Relaxed structures: PdAu3Sn6

In PdAu3Sn6, every Sn atom was replaced by Ga, In or Sb. Each began in the structure of PdAu3Sn6, and the atoms and the lattice relaxed within its symmetry.

PdAu3Sn6 (P3m1), relaxed in PBEsol (GPAW):
{"group": "P3m1", "cell": {"a": 4.52, "c": 13.079}, "sites": [["Au", "1a", 0, 0, 0.2116], ["Au", "1b", "1/3", "2/3", 0.5015], ["Au", "1b", "1/3", "2/3", 0.718], ["Pd", "1a", 0, 0, 0.0001], ["Sn", "1a", 0, 0, 0.4301], ["Sn", "1a", 0, 0, 0.7935], ["Sn", "1b", "1/3", "2/3", 0.2825], ["Sn", "1b", "1/3", "2/3", 0.9388], ["Sn", "1c", "2/3", "1/3", 0.0962], ["Sn", "1c", "2/3", "1/3", 0.6125]]}

PdAu3In6 (P3m1), relaxed in r2SCAN (VASP):
{"group": "P3m1", "cell": {"a": 4.401, "c": 13.58}, "sites": [["Au", "1a", 0, 0, 0.208], ["Au", "1b", "1/3", "2/3", 0.5046], ["Au", "1b", "1/3", "2/3", 0.7142], ["In", "1a", 0, 0, 0.4234], ["In", "1a", 0, 0, 0.8], ["In", "1b", "1/3", "2/3", 0.2877], ["In", "1b", "1/3", "2/3", 0.9329], ["In", "1c", "2/3", "1/3", 0.0991], ["In", "1c", "2/3", "1/3", 0.6107], ["Pd", "1a", 0, 0, 0.0043]]}

PdAu3Sb6 (P3m1), relaxed in r2SCAN (VASP):
{"group": "P3m1", "cell": {"a": 4.58, "c": 13.505}, "sites": [["Au", "1a", 0, 0, 0.2083], ["Au", "1b", "1/3", "2/3", 0.5049], ["Au", "1b", "1/3", "2/3", 0.719], ["Pd", "1a", 0, 0, 0.9972], ["Sb", "1a", 0, 0, 0.4319], ["Sb", "1a", 0, 0, 0.7924], ["Sb", "1b", "1/3", "2/3", 0.2799], ["Sb", "1b", "1/3", "2/3", 0.9422], ["Sb", "1c", "2/3", "1/3", 0.0978], ["Sb", "1c", "2/3", "1/3", 0.6114]]}

PdAu3Ga6 (P3m1), held on the lattice of PdAu3Sn6, relaxed in PBEsol (GPAW):
{"group": "P3m1", "cell": {"a": 4.521, "c": 13.076}, "sites": [["Au", "1a", 0, 0, 0.2217], ["Au", "1b", "1/3", "2/3", 0.4989], ["Au", "1b", "1/3", "2/3", 0.7262], ["Ga", "1a", 0, 0, 0.4324], ["Ga", "1a", 0, 0, 0.8032], ["Ga", "1b", "1/3", "2/3", 0.2809], ["Ga", "1b", "1/3", "2/3", 0.9399], ["Ga", "1c", "2/3", "1/3", 0.0602], ["Ga", "1c", "2/3", "1/3", 0.6194], ["Pd", "1a", 0, 0, 0.002]]}
